Relaxed crystal structures

CuTl2 (Fm-3m), no spin, relaxed in r2SCAN:
{"group": "Fm-3m", "cell": {"a": 6.553}, "sites": [["Cu", "4a", 0, 0, 0], ["Tl", "8c", 0.25, 0.25, 0.25]]}

CuTlIn3 (P4/nmm), relaxed in r2SCAN:
{"group": "P4/nmm", "origin": 1, "cell": {"a": 4.469, "c": 12.131}, "sites": [["In", "2a", 0, 0, 0], ["In", "4f", 0, 0, 0.2598], ["Cu", "2c", 0, 0.5, 0.1303], ["Tl", "2c", 0, 0.5, 0.5387]]}

Cu2TlIn6Bi (P4mm), relaxed in r2SCAN:
{"group": "P4mm", "cell": {"a": 4.467, "c": 12.487}, "sites": [["In", "2c", 0.5, 0, 0], ["In", "2c", 0.5, 0, 0.2533], ["In", "2c", 0.5, 0, 0.7474], ["Cu", "1a", 0, 0, 0.1288], ["Cu", "1b", 0.5, 0.5, 0.8758], ["Tl", "1a", 0, 0, 0.5493], ["Bi", "1b", 0.5, 0.5, 0.4257]]}

ScCu2Tl (Fm-3m), relaxed in r2SCAN:
{"group": "Fm-3m", "cell": {"a": 6.409}, "sites": [["Sc", "4a", 0, 0, 0], ["Tl", "4b", 0.5, 0.5, 0.5], ["Cu", "8c", 0.25, 0.25, 0.25]]}

CuTlGa3 (P4/nmm), relaxed in r2SCAN:
{"group": "P4/nmm", "origin": 1, "cell": {"a": 4.011, "c": 12.389}, "sites": [["Ga", "2a", 0, 0, 0], ["Ga", "4f", 0, 0, 0.2373], ["Cu", "2c", 0, 0.5, 0.1187], ["Tl", "2c", 0, 0.5, 0.5739]]}

CuTlIn2Ga (P4/nmm), no spin, relaxed in r2SCAN:
{"group": "P4/nmm", "origin": 1, "cell": {"a": 4.321, "c": 12.32}, "sites": [["Ga", "2a", 0, 0, 0], ["In", "4f", 0, 0, 0.2425], ["Cu", "2c", 0, 0.5, 0.1065], ["Tl", "2c", 0, 0.5, 0.5546]]}

CuTlGa2 (P4/nmm), no spin, relaxed in r2SCAN:
{"group": "P4/nmm", "origin": 1, "cell": {"a": 3.877, "c": 10.511}, "sites": [["Ga", "4f", 0, 0, 0.1667], ["Cu", "2c", 0, 0.5, 0.0026], ["Tl", "2c", 0, 0.5, 0.6032]]}

Cu2TlGa5 (P4/nmm), relaxed in r2SCAN:
{"group": "P4/nmm", "origin": 1, "cell": {"a": 4.028, "c": 18.135}, "sites": [["Ga", "2a", 0, 0, 0], ["Ga", "4f", 0, 0, 0.161], ["Ga", "4f", 0, 0, 0.322], ["Cu", "2c", 0, 0.5, 0.9197], ["Cu", "2c", 0, 0.5, 0.2417], ["Tl", "2c", 0, 0.5, 0.5486]]}

Cu3Tl3In2Ga8 (P4/mmm), no spin, relaxed in r2SCAN:
{"group": "P4/mmm", "cell": {"a": 4.036, "c": 20.2}, "sites": [["Cu", "1a", 0, 0, 0], ["Cu", "2h", 0.5, 0.5, 0.145], ["Ga", "4i", 0, 0.5, 0.0726], ["Ga", "4i", 0, 0.5, 0.2166], ["In", "2g", 0, 0, 0.3203], ["Tl", "2h", 0.5, 0.5, 0.4029], ["Tl", "1b", 0, 0, 0.5]]}

Cu3Tl2In2Ga8 (I4/mmm), relaxed in PBEsol:
{"group": "I4/mmm", "cell": {"a": 4.062, "c": 35.192}, "sites": [["Cu", "2a", 0, 0, 0], ["Cu", "4e", 0, 0, 0.418], ["Ga", "8g", 0, 0.5, 0.0409], ["Ga", "8g", 0, 0.5, 0.1227], ["In", "4e", 0, 0, 0.1814], ["Tl", "4e", 0, 0, 0.2771]]}

Cu3Tl2Ga8Pb2 (I4/mmm), no spin, relaxed in r2SCAN:
{"group": "I4/mmm", "cell": {"a": 4.005, "c": 38.559}, "sites": [["Cu", "2a", 0, 0, 0], ["Cu", "4e", 0, 0, 0.4229], ["Ga", "8g", 0, 0.5, 0.0384], ["Ga", "8g", 0, 0.5, 0.1148], ["Pb", "4e", 0, 0, 0.1725], ["Tl", "4e", 0, 0, 0.2746]]}

Cu3Tl2Al8Pb2 (I4/mmm), relaxed in r2SCAN:
{"group": "I4/mmm", "cell": {"a": 4.044, "c": 37.793}, "sites": [["Cu", "2a", 0, 0, 0], ["Cu", "4e", 0, 0, 0.4231], ["Al", "8g", 0, 0.5, 0.0381], ["Al", "8g", 0, 0.5, 0.1137], ["Pb", "4e", 0, 0, 0.171], ["Tl", "4e", 0, 0, 0.2749]]}

Cu3Tl2Ga10 (I4/mmm), relaxed in PBEsol:
{"group": "I4/mmm", "cell": {"a": 4.065, "c": 33.104}, "sites": [["Cu", "2a", 0, 0, 0], ["Cu", "4e", 0, 0, 0.4128], ["Ga", "8g", 0, 0.5, 0.0436], ["Ga", "8g", 0, 0.5, 0.1306], ["Ga", "4e", 0, 0, 0.1852], ["Tl", "4e", 0, 0, 0.2805]]}

CuTlInGa3 (P4/nmm), no spin, relaxed in r2SCAN:
{"group": "P4/nmm", "origin": 1, "cell": {"a": 4.053, "c": 15.2}, "sites": [["Ga", "2a", 0, 0, 0], ["Ga", "4f", 0, 0, 0.1915], ["Cu", "2c", 0, 0.5, 0.0962], ["In", "2c", 0, 0.5, 0.6713], ["Tl", "2c", 0, 0.5, 0.4345]]}

CuTlInGa3 (P4/nmm), relaxed in r2SCAN:
{"group": "P4/nmm", "origin": 1, "cell": {"a": 4.053, "c": 15.2}, "sites": [["Ga", "2a", 0, 0, 0], ["Ga", "4f", 0, 0, 0.1915], ["Cu", "2c", 0, 0.5, 0.0962], ["In", "2c", 0, 0.5, 0.6713], ["Tl", "2c", 0, 0.5, 0.4345]]}
